Relaxed structures: P4/nmm Ba2OTe(001) on P-4m2 Si3Ge(110) [diamond structure (100)]

5 cells of Ba2OTe(001) on 4 of Si3Ge(110), with [2-10] along [1-10]; the film is strained by −2.5% and −2.9% in the plane and +1.2% along its normal. The learned potential PET-MAD placed the film on the substrate, for up to three pairs of terminations. DFT then relaxed up to 6 Å on each side of the interface, with the rest of the substrate held and the rest of the film rigid, and the same atoms of each slab alone.

The interface (40 Ba, 36 Ge, 16 H, 20 O, 108 Si and 20 Te atoms), relaxed in r2SCAN+rVV10:
240
Lattice="10.9406 0 0 0 10.9919 0 0 0 57.6" pbc="T T F"
H 3.181 0.549 6.599
H 8.651 0.549 6.599
H 4.9 2.248 6.594
H 10.37 2.248 6.594
H 3.181 6.045 6.599
H 8.651 6.045 6.599
H 4.9 7.744 6.594
H 10.37 7.744 6.594
Si 4.038 1.404 7.466
Si 9.508 1.404 7.466
Si 4.038 6.9 7.466
Si 9.508 6.9 7.466
H 0.775 4.768 7.845
H 6.245 4.768 7.845
H 0.775 10.264 7.845
H 6.245 10.264 7.845
H 1.963 3.562 7.98
H 7.434 3.562 7.98
H 1.963 9.058 7.98
H 7.434 9.058 7.98
Ge 5.4 0.074 8.828
Ge 10.87 0.074 8.828
Ge 5.4 5.57 8.828
Ge 10.87 5.57 8.828
Si 2.776 2.713 8.886
Si 8.246 2.713 8.886
Si 2.776 8.209 8.886
Si 8.246 8.209 8.886
Si 1.348 1.402 10.2
Si 6.818 1.402 10.2
Si 4.125 4.102 10.2
Si 9.596 4.102 10.2
Si 1.348 6.898 10.2
Si 6.818 6.898 10.2
Si 4.125 9.598 10.2
Si 9.596 9.598 10.2
Si 0.007 2.755 11.58
Si 5.477 2.755 11.58
Ge 2.729 5.493 11.564
Ge 8.199 5.493 11.564
Si 0.007 8.251 11.58
Si 5.477 8.251 11.58
Ge 2.729 10.989 11.564
Ge 8.199 10.989 11.564
Si 4.098 1.408 12.935
Si 9.569 1.408 12.935
Si 1.374 4.09 12.945
Si 6.844 4.09 12.945
Si 4.098 6.904 12.935
Si 9.569 6.904 12.935
Si 1.374 9.586 12.945
Si 6.844 9.586 12.945
Ge 0 0 14.308
Ge 5.47 0 14.308
Si 2.735 2.748 14.308
Si 8.205 2.748 14.308
Ge 0 5.496 14.308
Ge 5.47 5.496 14.308
Si 2.735 8.244 14.308
Si 8.205 8.244 14.308
Si 1.368 1.401 15.676
Si 6.838 1.401 15.676
Si 4.103 4.095 15.676
Si 9.573 4.095 15.676
Si 1.368 6.897 15.676
Si 6.838 6.897 15.676
Si 4.103 9.591 15.676
Si 9.573 9.591 15.676
Ge 2.735 0 17.043
Ge 8.205 0 17.043
Si 0 2.748 17.043
Si 5.47 2.748 17.043
Ge 2.735 5.496 17.043
Ge 8.205 5.496 17.043
Si 0 8.244 17.043
Si 5.47 8.244 17.043
Si 4.103 1.401 18.411
Si 9.573 1.401 18.411
Si 1.368 4.095 18.411
Si 6.838 4.095 18.411
Si 4.103 6.897 18.411
Si 9.573 6.897 18.411
Si 1.368 9.591 18.411
Si 6.838 9.591 18.411
Ge 0 0 19.779
Ge 5.47 0 19.779
Si 2.735 2.748 19.779
Si 8.205 2.748 19.779
Ge 0 5.496 19.779
Ge 5.47 5.496 19.779
Si 2.735 8.244 19.779
Si 8.205 8.244 19.779
Si 1.368 1.401 21.146
Si 6.838 1.401 21.146
Si 4.103 4.095 21.146
Si 9.573 4.095 21.146
Si 1.368 6.897 21.146
Si 6.838 6.897 21.146
Si 4.103 9.591 21.146
Si 9.573 9.591 21.146
Ge 2.735 0 22.514
Ge 8.205 0 22.514
Si 0 2.748 22.514
Si 5.47 2.748 22.514
Ge 2.735 5.496 22.514
Ge 8.205 5.496 22.514
Si 0 8.244 22.514
Si 5.47 8.244 22.514
Si 4.103 1.401 23.881
Si 9.573 1.401 23.881
Si 1.368 4.095 23.881
Si 6.838 4.095 23.881
Si 4.103 6.897 23.881
Si 9.573 6.897 23.881
Si 1.368 9.591 23.881
Si 6.838 9.591 23.881
Ge 0 0 25.249
Ge 5.47 0 25.249
Si 2.735 2.748 25.249
Si 8.205 2.748 25.249
Ge 0 5.496 25.249
Ge 5.47 5.496 25.249
Si 2.735 8.244 25.249
Si 8.205 8.244 25.249
Si 1.364 1.402 26.588
Si 6.8 1.436 26.617
Si 4.163 4.027 26.603
Si 1.426 6.833 26.566
Si 9.518 9.663 26.616
Si 9.539 4.115 26.658
Si 6.82 6.886 26.661
Si 4.129 9.557 26.657
Si 0.002 8.214 27.773
Ge 2.734 0.019 27.946
Ge 2.797 5.393 27.919
Ge 8.1 0.069 28.03
Si 10.923 2.728 27.956
Si 5.463 2.712 28.086
Ge 8.187 5.497 28.142
Si 5.479 8.199 28.097
Si 1.293 9.553 29.22
Si 1.393 4.027 29.311
Si 9.587 7.108 29.291
Si 4.067 1.306 29.449
Si 9.557 1.448 29.397
Si 4.089 6.731 29.404
Si 6.863 9.574 29.471
Si 6.642 4.141 29.589
Ge 0.346 5.895 30.442
Si 8.67 3.395 30.484
Si 2.22 7.639 30.51
Si 10.437 10.507 30.483
Si 8.713 8.74 30.75
Si 2.554 2.55 30.813
Ge 5.267 10.745 30.878
Ge 5.298 5.51 31.089
Si 3.142 9.646 31.123
Ge 1.433 0.25 31.797
Si 3.245 4.4 32.049
Si 10.284 4.399 31.982
Ba 6.661 4.665 34.082
Ba 2.32 6.901 34.069
Ba 8.738 9.114 34.11
Ba 4.592 0.291 34.2
Ba 0.142 2.384 34.249
Te 9.893 5.723 34.36
Te 1.24 10.223 34.489
Te 3.455 3.573 34.63
Te 7.805 1.408 34.66
Te 5.542 7.972 34.725
O 6.661 4.677 36.582
O 2.209 6.874 36.552
O 8.913 9.021 36.592
O 4.475 0.275 36.665
O 0.139 2.478 36.684
Ba 8.833 3.548 37.545
Ba 4.465 5.761 37.508
Ba 7.724 6.857 37.526
Ba 3.401 9.024 37.531
Ba 9.919 0.262 37.558
Ba 2.298 1.328 37.635
Ba 5.595 2.466 37.563
Ba 1.202 4.667 37.572
Ba 0.085 7.946 37.603
Ba 6.666 10.131 37.555
O 7.748 1.343 38.49
O 3.372 3.542 38.49
O 9.936 5.74 38.49
O 5.56 7.939 38.49
O 1.184 10.137 38.49
Te 4.468 0.245 40.571
Te 0.092 2.443 40.571
Te 6.657 4.641 40.571
Te 2.28 6.84 40.571
Te 8.845 9.038 40.571
Ba 7.749 1.344 40.943
Ba 3.373 3.542 40.943
Ba 9.938 5.74 40.943
Ba 5.561 7.939 40.943
Ba 1.185 10.137 40.943
Ba 4.465 0.244 44.266
Ba 0.089 2.442 44.266
Ba 6.653 4.641 44.266
Ba 2.277 6.839 44.266
Ba 8.841 9.038 44.266
Te 7.748 1.343 44.64
Te 3.372 3.542 44.64
Te 9.937 5.74 44.64
Te 5.56 7.939 44.64
Te 1.184 10.137 44.64
O 4.467 0.244 46.72
O 0.091 2.443 46.72
O 6.655 4.641 46.72
O 2.279 6.84 46.72
O 8.843 9.038 46.72
Ba 9.932 0.245 47.64
Ba 2.275 1.346 47.64
Ba 5.556 2.443 47.64
Ba 8.84 3.544 47.64
Ba 1.179 4.641 47.64
Ba 4.463 5.743 47.64
Ba 7.744 6.84 47.64
Ba 0.087 7.941 47.64
Ba 3.368 9.038 47.64
Ba 6.652 10.139 47.64
O 7.752 1.343 48.586
O 3.375 3.541 48.586
O 9.94 5.739 48.586
O 5.563 7.938 48.586
O 1.187 10.136 48.586
Te 4.474 0.246 50.63
Te 0.098 2.444 50.63
Te 6.662 4.643 50.63
Te 2.286 6.841 50.63
Te 8.85 9.04 50.63
Ba 7.755 1.345 50.979
Ba 3.379 3.544 50.979
Ba 9.943 5.742 50.979
Ba 5.567 7.94 50.979
Ba 1.19 10.139 50.979

The strained slab of P4/nmm Ba2OTe(001) alone (40 Ba, 20 O and 20 Te atoms), relaxed in r2SCAN+rVV10:
80
Lattice="10.9406 0 0 0 10.9919 0 0 0 30.24" pbc="T T F"
Ba 10.864 2.142 6.744
Ba 6.486 4.338 6.742
Ba 2.108 6.538 6.742
Ba 8.672 8.735 6.742
Ba 4.298 10.934 6.743
Te 7.581 1.042 7.095
Te 3.204 3.241 7.1
Te 9.767 5.438 7.099
Te 5.391 7.636 7.098
Te 1.015 9.835 7.097
O 10.861 2.142 9.14
O 6.484 4.34 9.139
O 2.108 6.54 9.138
O 8.673 8.738 9.139
O 4.297 10.935 9.14
Ba 2.105 1.04 10.093
Ba 5.387 2.141 10.082
Ba 8.672 3.239 10.088
Ba 1.013 4.34 10.082
Ba 4.295 5.437 10.086
Ba 7.577 6.536 10.083
Ba 10.859 7.636 10.09
Ba 3.201 8.735 10.079
Ba 6.482 9.833 10.091
Ba 9.762 10.935 10.077
O 7.574 1.042 11.009
O 3.198 3.24 11.009
O 9.763 5.439 11.009
O 5.386 7.637 11.009
O 1.01 9.835 11.009
Te 10.859 2.142 13.09
Te 6.483 4.34 13.09
Te 2.107 6.538 13.09
Te 8.671 8.737 13.09
Te 4.295 10.935 13.09
Ba 7.576 1.042 13.462
Ba 3.2 3.24 13.462
Ba 9.764 5.439 13.462
Ba 5.388 7.637 13.462
Ba 1.012 9.836 13.462
Ba 10.856 2.141 16.786
Ba 6.48 4.339 16.786
Ba 2.103 6.538 16.786
Ba 8.668 8.736 16.786
Ba 4.292 10.934 16.786
Te 7.575 1.042 17.16
Te 3.199 3.24 17.16
Te 9.763 5.439 17.16
Te 5.387 7.637 17.16
Te 1.011 9.835 17.16
O 10.858 2.141 19.239
O 6.482 4.34 19.239
O 2.106 6.538 19.239
O 8.67 8.736 19.239
O 4.294 10.935 19.239
Ba 2.102 1.044 20.159
Ba 5.382 2.141 20.159
Ba 8.666 3.243 20.159
Ba 1.006 4.34 20.159
Ba 4.29 5.441 20.159
Ba 7.57 6.538 20.159
Ba 10.854 7.639 20.159
Ba 3.194 8.736 20.159
Ba 6.478 9.838 20.159
Ba 9.759 10.935 20.159
O 7.578 1.041 21.105
O 3.202 3.239 21.105
O 9.766 5.438 21.105
O 5.39 7.636 21.105
O 1.014 9.835 21.105
Te 10.865 2.143 23.149
Te 6.488 4.341 23.149
Te 2.112 6.54 23.149
Te 8.677 8.738 23.149
Te 4.3 10.936 23.149
Ba 7.581 1.044 23.498
Ba 3.205 3.242 23.498
Ba 9.769 5.441 23.498
Ba 5.393 7.639 23.498
Ba 1.017 9.837 23.498
